Relaxed structures: P4/mmm BaNb4O6(100) on Pmmn Cu3Ge(001)

2 cells of BaNb4O6(100) on 3 of Cu3Ge(001), with [010] along [100]; the film is strained by −0.6% and −4.5% in the plane and +1.6% along its normal. The learned potential PET-MAD placed the film on the substrate, for up to three pairs of terminations. DFT then relaxed up to 6 Å on each side of the interface, with the rest of the substrate held and the rest of the film rigid, and the same atoms of each slab alone.

The interface (6 Ba, 54 Cu, 18 Ge, 24 Nb and 36 O atoms), relaxed in r2SCAN+rVV10:
138
Lattice="4.1576 0 0 0 15.6545 0 0 0 38.4" pbc="T T F"
Cu 2.078 1.308 6.918
Cu 2.078 3.911 6.917
Cu 2.078 6.526 6.918
Cu 2.078 9.129 6.917
Cu 2.078 11.744 6.918
Cu 2.078 14.347 6.917
Ge 4.157 2.611 7.271
Ge 4.157 7.829 7.271
Ge 4.157 13.047 7.271
Cu 0.001 0.002 7.432
Cu 0.001 5.22 7.432
Cu 0.001 10.438 7.432
Ge 2.078 0 9.059
Cu 2.076 2.61 9.068
Ge 2.078 5.218 9.059
Cu 2.076 7.828 9.068
Ge 2.078 10.436 9.059
Cu 2.076 13.046 9.068
Cu 4.156 1.315 9.681
Cu 4.154 3.904 9.681
Cu 4.156 6.533 9.681
Cu 4.154 9.122 9.681
Cu 4.156 11.751 9.681
Cu 4.154 14.34 9.681
Cu 2.078 1.303 11.23
Cu 2.077 3.916 11.228
Cu 2.078 6.521 11.23
Cu 2.077 9.134 11.228
Cu 2.078 11.739 11.23
Cu 2.077 14.352 11.228
Cu 0 0 11.94
Ge 0 2.609 11.898
Cu 0 5.218 11.94
Ge 0 7.827 11.898
Cu 0 10.436 11.94
Ge 0 13.045 11.898
Cu 2.079 2.609 13.425
Cu 2.079 7.827 13.425
Cu 2.079 13.045 13.425
Ge 2.079 0 13.467
Ge 2.079 5.218 13.467
Ge 2.079 10.436 13.467
Cu 0 3.91 14.114
Cu 0 6.526 14.114
Cu 0 1.306 14.207
Cu 0 9.13 14.207
Cu 0 11.713 14.172
Cu 0 14.377 14.172
Cu 2.079 3.885 15.632
Cu 2.078 6.551 15.632
Cu 2.079 1.299 15.729
Cu 2.079 9.137 15.729
Cu 2.078 11.746 15.762
Cu 2.078 14.344 15.762
Cu 4.157 5.218 16.23
Ge 0.001 2.665 16.332
Ge 0.001 7.771 16.332
Ge 4.157 13.045 16.293
Cu 0 0.002 16.395
Cu 4.157 10.434 16.395
Cu 2.084 2.701 17.99
Cu 2.085 7.735 17.99
Ge 2.084 0.053 18.068
Ge 2.084 10.383 18.067
Cu 0.006 3.961 18.427
Cu 0.007 6.475 18.428
Cu 0.006 1.38 18.53
Cu 0.006 9.056 18.53
Cu 0.007 11.758 18.476
Cu 0.006 14.333 18.477
Ge 2.085 5.218 19.03
Cu 2.085 13.045 19.066
Nb 2.083 3.219 20.898
Nb 2.083 7.216 20.898
Nb 2.083 11.057 20.854
Nb 0.005 13.045 20.948
Nb 2.084 15.032 20.854
O 0.005 3.133 21.007
Nb 0.005 5.217 20.954
O 0.005 7.301 21.006
O 0.005 10.968 21.003
O 0.005 15.121 21.003
O 2.083 1.298 21.217
O 2.083 9.137 21.217
Ba 0.005 1.296 23.035
O 0.005 5.217 23.037
Nb 2.083 5.217 22.97
Ba 0.005 9.139 23.035
O 0.005 13.044 23.031
Nb 2.084 13.044 22.952
O 2.084 3.171 23.078
O 2.084 7.264 23.077
O 2.084 11.012 23.073
O 2.084 15.077 23.073
O 0.005 10.973 25.149
O 0.004 15.116 25.149
O 2.083 1.3 25.206
O 0.005 3.144 25.157
Nb 2.084 3.284 25.166
Nb 0.005 5.217 25.174
Nb 2.083 7.15 25.164
O 0.004 7.291 25.156
O 2.083 9.134 25.205
Nb 2.084 11.119 25.17
Nb 0.005 13.044 25.174
Nb 2.083 14.97 25.169
Nb 2.085 5.217 27.243
Nb 2.085 13.044 27.243
Ba 0.005 1.303 27.277
O 2.085 3.152 27.277
O 0.003 5.22 27.284
O 2.081 7.282 27.276
Ba 0.005 9.13 27.277
O 2.085 10.979 27.277
O 0.003 13.047 27.284
O 2.081 15.109 27.276
O 0.006 3.148 29.383
Nb 2.086 3.304 29.444
Nb 2.082 7.13 29.441
O 0.003 7.29 29.384
O 0.006 10.976 29.383
Nb 2.086 11.131 29.444
Nb 2.082 14.958 29.441
O 0.003 15.117 29.384
O 2.084 1.304 29.472
Nb 0.003 5.217 29.496
O 2.084 9.131 29.472
Nb 0.003 13.045 29.496
Ba 0.004 1.302 31.463
O 2.085 3.163 31.489
Nb 2.084 5.223 31.45
O 2.08 7.276 31.496
Ba 0.004 9.13 31.463
O 2.085 10.99 31.489
Nb 2.084 13.05 31.45
O 2.08 15.103 31.496
O 0.001 5.216 31.558
O 0.001 13.044 31.558

The strained slab of P4/mmm BaNb4O6(100) alone (6 Ba, 24 Nb and 36 O atoms), relaxed in r2SCAN+rVV10:
66
Lattice="4.1576 0 0 0 15.6545 0 0 0 25.6" pbc="T T F"
O 0.002 3.195 7.439
O 0.003 7.232 7.434
O 0.002 11.022 7.439
O 0.003 15.059 7.434
Nb 2.082 3.283 7.75
Nb 2.082 7.145 7.749
Nb 2.082 11.11 7.75
Nb 2.082 14.972 7.749
O 2.082 1.3 7.775
Nb 0.003 5.214 7.796
O 2.082 9.128 7.775
Nb 0.003 13.041 7.796
Nb 2.082 5.215 9.73
Nb 2.082 13.042 9.73
Ba 0.003 1.301 9.758
O 2.082 3.135 9.774
O 0.003 5.214 9.816
O 2.082 7.295 9.773
Ba 0.003 9.129 9.758
O 2.082 10.963 9.774
O 0.003 13.042 9.816
O 2.082 15.122 9.773
O 2.082 1.301 11.94
O 0.003 3.136 11.882
Nb 2.082 3.289 11.948
Nb 2.082 7.141 11.947
O 0.003 7.293 11.881
O 2.082 9.128 11.94
O 0.003 10.963 11.882
Nb 2.082 11.116 11.948
Nb 2.082 14.968 11.947
O 0.003 15.121 11.881
Nb 0.003 5.215 11.971
Nb 0.003 13.042 11.971
Ba 0.003 1.3 14.04
O 2.083 3.149 14.04
O 0.001 5.217 14.047
Nb 2.084 5.215 14.006
O 2.079 7.279 14.039
Ba 0.003 9.128 14.04
O 2.083 10.976 14.04
O 0.001 13.044 14.047
Nb 2.084 13.042 14.006
O 2.079 15.107 14.039
O 0.004 3.146 16.146
O 0.001 7.287 16.147
O 0.004 10.973 16.146
O 0.001 15.114 16.147
O 2.082 1.301 16.235
Nb 2.084 3.301 16.207
Nb 2.08 7.128 16.204
O 2.082 9.128 16.235
Nb 2.084 11.129 16.207
Nb 2.08 14.955 16.204
Nb 0.001 5.215 16.259
Nb 0.001 13.042 16.259
Ba 0.002 1.3 18.226
Nb 2.082 5.221 18.213
Ba 0.002 9.127 18.226
Nb 2.082 13.048 18.213
O 2.084 3.161 18.252
O 0 5.214 18.321
O 2.078 7.273 18.259
O 2.084 10.988 18.252
O 0 13.041 18.321
O 2.078 15.1 18.259

The interface (6 Ba, 54 Cu, 18 Ge, 24 Nb and 36 O atoms), relaxed in r2SCAN+rVV10:
138
Lattice="4.1576 0 0 0 15.6545 0 0 0 38.4" pbc="T T F"
Ge 2.078 0.001 6.8
Ge 2.078 5.219 6.8
Ge 2.078 10.437 6.8
Cu 2.078 2.61 6.897
Cu 2.078 7.828 6.897
Cu 2.078 13.046 6.897
Cu 0 1.285 7.481
Cu 0 3.938 7.483
Cu 0 6.503 7.481
Cu 0 9.156 7.483
Cu 0 11.721 7.481
Cu 0 14.374 7.483
Cu 2.078 1.285 9.032
Cu 2.078 3.937 9.032
Cu 2.078 6.503 9.032
Cu 2.078 9.155 9.032
Cu 2.078 11.721 9.032
Cu 2.078 14.373 9.032
Cu 4.156 0.004 9.735
Ge 0.001 2.612 9.692
Cu 4.156 5.222 9.735
Ge 0.001 7.83 9.692
Cu 4.156 10.44 9.735
Ge 0.001 13.048 9.692
Cu 2.079 2.609 11.21
Cu 2.079 7.827 11.21
Cu 2.079 13.046 11.21
Ge 2.08 -0.001 11.29
Ge 2.08 5.217 11.29
Ge 2.08 10.436 11.29
Cu 0 1.298 11.965
Cu 0 3.92 11.965
Cu 0 6.516 11.965
Cu 0 9.138 11.965
Cu 0 11.734 11.965
Cu 0 14.357 11.965
Cu 2.079 1.311 13.442
Cu 2.079 3.907 13.442
Cu 2.079 6.529 13.442
Cu 2.079 9.125 13.442
Cu 2.079 11.747 13.442
Cu 2.079 14.343 13.442
Ge 0.001 7.847 14.149
Ge 0.001 13.025 14.149
Ge 0.001 2.61 14.153
Cu 0 5.224 14.173
Cu 0.001 10.436 14.225
Cu 0 15.65 14.172
Cu 2.083 2.61 15.686
Cu 2.084 7.89 15.698
Cu 2.084 12.987 15.697
Ge 2.083 0.045 15.788
Ge 2.083 5.177 15.79
Ge 2.084 10.437 15.805
Cu 0.006 6.544 16.323
Cu 0.006 14.335 16.322
Cu 0.004 1.373 16.402
Cu 0.004 3.846 16.401
Cu 0.007 9.176 16.514
Cu 0.007 11.699 16.509
Cu 2.087 6.54 17.892
Cu 2.087 14.34 17.89
Cu 2.086 1.368 18.012
Cu 2.086 3.853 18.01
Cu 2.089 9.165 18.097
Cu 2.089 11.712 18.092
Cu 0.008 0.011 18.417
Cu 0.008 5.211 18.413
Ge 0.008 7.738 18.518
Ge 0.008 13.138 18.512
Ge 0.019 2.62 19.049
Cu 0.015 10.445 19.039
Nb 0.027 0.64 21.047
Nb 2.105 2.624 20.978
Nb 0.027 4.607 21.049
Nb 0.025 8.474 21.031
Nb 2.103 10.449 20.968
Nb 0.025 12.425 21.03
O 2.105 0.562 21.11
O 2.105 4.685 21.112
O 2.103 8.398 21.144
O 2.103 12.501 21.142
O 0.026 6.528 21.383
O 0.026 14.372 21.377
Nb 0.026 2.622 23.072
O 2.105 2.623 23.118
Ba 2.104 6.546 23.144
Nb 0.025 10.451 23.073
O 2.103 10.451 23.118
Ba 2.105 14.356 23.141
O 0.025 0.579 23.205
O 0.025 4.666 23.206
O 0.024 8.413 23.226
O 0.024 12.489 23.226
O 2.105 0.551 25.268
Nb 0.026 0.691 25.286
Nb 2.105 2.623 25.279
Nb 0.025 4.555 25.285
O 2.104 4.696 25.268
O 0.026 6.537 25.34
O 2.104 8.378 25.275
Nb 0.026 8.519 25.29
Nb 2.104 10.451 25.277
Nb 0.025 12.383 25.288
O 2.104 12.524 25.274
O 0.026 14.365 25.34
O 0.027 0.558 27.391
Nb 0.028 2.623 27.358
O 2.103 2.626 27.399
O 0.024 4.688 27.391
Ba 2.104 6.537 27.392
O 0.027 8.385 27.391
Nb 0.028 10.451 27.358
O 2.103 10.453 27.399
O 0.024 12.516 27.391
Ba 2.104 14.364 27.392
O 2.106 0.555 29.497
O 2.103 4.696 29.499
O 2.106 8.382 29.497
O 2.103 12.523 29.499
Nb 0.028 0.71 29.559
Nb 2.103 2.624 29.61
Nb 0.024 4.537 29.555
O 0.026 6.537 29.587
Nb 0.028 8.537 29.559
Nb 2.103 10.451 29.61
Nb 0.024 12.364 29.555
O 0.026 14.365 29.587
O 0.028 0.57 31.604
Nb 0.026 2.63 31.565
O 0.022 4.682 31.611
Ba 2.104 6.536 31.578
O 0.028 8.397 31.604
Nb 0.026 10.457 31.565
O 0.022 12.509 31.611
Ba 2.104 14.364 31.578
O 2.101 2.623 31.672
O 2.101 10.45 31.672

The interface (6 Ba, 54 Cu, 18 Ge, 24 Nb and 36 O atoms), relaxed in r2SCAN+rVV10:
138
Lattice="4.1576 0 0 0 15.6545 0 0 0 40.32" pbc="T T F"
Ge 2.078 0.001 7.368
Ge 2.078 5.219 7.368
Ge 2.078 10.437 7.368
Cu 2.078 2.61 7.465
Cu 2.078 7.828 7.465
Cu 2.078 13.046 7.465
Cu 0 1.285 8.049
Cu 0 6.503 8.049
Cu 0 11.721 8.049
Cu 0 3.938 8.051
Cu 0 9.156 8.051
Cu 0 14.374 8.051
Cu 2.078 1.285 9.6
Cu 2.078 3.937 9.599
Cu 2.078 6.503 9.6
Cu 2.078 9.155 9.599
Cu 2.078 11.721 9.6
Cu 2.078 14.373 9.599
Cu 4.156 0.004 10.302
Ge 0.001 2.612 10.259
Cu 4.156 5.222 10.302
Ge 0.001 7.83 10.259
Cu 4.156 10.44 10.302
Ge 0.001 13.048 10.259
Cu 2.079 2.609 11.778
Cu 2.079 7.827 11.778
Cu 2.079 13.046 11.778
Ge 2.08 -0.001 11.857
Ge 2.08 5.217 11.857
Ge 2.08 10.436 11.857
Cu 0 1.298 12.532
Cu 0 3.92 12.532
Cu 0 6.516 12.532
Cu 0 9.138 12.532
Cu 0 11.734 12.532
Cu 0 14.357 12.532
Cu 2.079 1.311 14.01
Cu 2.079 3.907 14.01
Cu 2.079 6.529 14.01
Cu 2.079 9.125 14.01
Cu 2.079 11.747 14.01
Cu 2.079 14.343 14.01
Ge 0 2.601 14.695
Ge 0 7.827 14.735
Ge 0 13.037 14.709
Cu 0 5.229 14.761
Cu 0 10.421 14.778
Cu 0 15.642 14.773
Cu 2.079 2.583 16.254
Cu 2.079 7.825 16.272
Ge 2.079 10.397 16.341
Cu 2.079 13.014 16.255
Ge 2.079 5.222 16.351
Ge 2.079 15.631 16.365
Cu 0 3.867 16.918
Cu 0 1.294 16.967
Cu 0 6.554 17.009
Cu 0 11.711 16.985
Cu 0 14.307 16.979
Cu 0 9.102 17.06
Cu 2.079 3.852 18.516
Cu 2.079 11.716 18.506
Cu 2.079 14.3 18.534
Cu 2.079 1.302 18.559
Cu 2.079 6.518 18.553
Cu 2.079 9.089 18.57
Cu 0.001 5.156 19.056
Ge 0.001 13.028 19.143
Cu 0.001 15.64 19.143
Ge 0.001 2.57 19.173
Cu 0.001 10.412 19.216
Ge 0 7.766 19.292
Nb 0.002 0.666 21.932
Ba 2.081 4.548 21.89
Ba 2.081 12.379 21.903
O 2.081 0.647 21.974
O 2.081 8.441 21.994
Nb 0.002 8.473 21.966
O 0.003 2.697 22.123
O 0.003 6.357 22.138
O 0.003 10.528 22.094
O 0.003 14.288 22.138
Nb 2.082 0.621 24.025
Nb 2.082 8.436 24.035
Nb 0.003 2.534 24.101
Nb 0.003 6.505 24.077
Nb 0.002 10.373 24.078
Nb 0.003 14.352 24.105
O 2.081 2.692 24.157
O 0.002 4.518 24.201
O 2.081 6.363 24.167
O 2.081 10.515 24.157
O 0.002 12.365 24.169
O 2.082 14.201 24.157
Nb 0.002 0.61 26.247
O 2.081 0.614 26.239
Ba 2.082 4.53 26.225
O 2.081 8.442 26.239
Ba 2.082 12.35 26.226
O 0.002 2.674 26.291
O 0.003 6.375 26.293
Nb 0.002 8.442 26.253
O 0.002 10.511 26.282
O 0.003 14.195 26.291
Nb 2.078 0.611 28.337
Nb 0.003 2.538 28.345
Nb 0.005 6.514 28.347
Nb 2.078 8.438 28.337
Nb 0.003 10.366 28.345
Nb 0.005 14.341 28.347
O 2.082 2.688 28.389
O 0.005 4.527 28.363
O 2.084 6.366 28.391
O 2.082 10.515 28.389
O 0.005 12.354 28.363
O 2.084 14.193 28.391
O 2.082 0.61 30.455
O 4.156 2.689 30.538
Ba 2.079 4.526 30.525
O 0.003 6.366 30.529
O 2.082 8.437 30.455
O 4.156 10.516 30.538
Ba 2.079 12.353 30.525
O 0.003 14.193 30.529
Nb 0.004 0.617 30.558
Nb 0.004 8.444 30.558
Nb 2.08 0.615 32.496
O 4.153 4.528 32.537
Nb 2.08 8.442 32.496
O 4.153 12.355 32.537
Nb 4.153 2.522 32.565
Nb 0.005 6.529 32.554
Nb 4.153 10.35 32.565
Nb 0.005 14.356 32.554
O 2.079 2.572 33.008
O 2.085 6.47 32.959
O 2.079 10.399 33.008
O 2.085 14.297 32.959

The strained slab of P4/mmm BaNb4O6(100) alone (6 Ba, 24 Nb and 36 O atoms), relaxed in r2SCAN+rVV10:
66
Lattice="4.1576 0 0 0 15.6545 0 0 0 25.6" pbc="T T F"
O 2.084 0.531 7.295
O 2.084 8.358 7.295
Nb 0.005 0.531 7.396
O 0.005 2.605 7.368
Ba 2.084 4.444 7.399
O 0.005 6.284 7.368
Nb 0.005 8.358 7.396
O 0.005 10.432 7.368
Ba 2.084 12.271 7.399
O 0.005 14.111 7.368
Nb 2.084 0.531 9.368
Nb 0.005 2.444 9.385
O 0.005 4.444 9.409
Nb 0.005 6.445 9.385
Nb 2.084 8.358 9.368
Nb 0.005 10.271 9.385
O 0.005 12.272 9.409
Nb 0.005 14.272 9.385
O 2.084 2.61 9.473
O 2.084 6.279 9.473
O 2.084 10.437 9.473
O 2.084 14.107 9.473
Nb 0.005 0.53 11.592
O 2.084 0.531 11.554
O 0.005 2.602 11.589
Ba 2.085 4.445 11.556
O 0.005 6.286 11.589
Nb 0.005 8.357 11.592
O 2.084 8.358 11.554
O 0.005 10.43 11.589
Ba 2.085 12.272 11.556
O 0.005 14.113 11.589
Nb 2.081 0.53 13.651
Nb 0.006 2.457 13.659
O 2.085 2.607 13.704
O 0.008 4.446 13.678
O 2.087 6.285 13.705
Nb 0.008 6.433 13.662
Nb 2.081 8.357 13.651
Nb 0.006 10.284 13.659
O 2.085 10.434 13.704
O 0.008 12.273 13.678
O 2.087 14.112 13.705
Nb 0.008 14.26 13.662
O 2.085 0.529 15.769
Ba 2.082 4.444 15.839
O 0.006 6.285 15.844
O 2.085 8.356 15.769
Ba 2.082 12.272 15.839
O 0.006 14.112 15.844
Nb 0.007 0.535 15.872
O 0.002 2.608 15.853
Nb 0.007 8.363 15.872
O 0.002 10.435 15.853
Nb 2.083 0.533 17.81
Nb 2.083 8.36 17.81
Nb 4.156 2.441 17.879
O 4.156 4.447 17.851
Nb 0.008 6.448 17.868
Nb 4.156 10.268 17.879
O 4.156 12.274 17.851
Nb 0.008 14.275 17.868
O 2.082 2.49 18.322
O 2.088 6.388 18.274
O 2.082 10.317 18.322
O 2.088 14.216 18.274
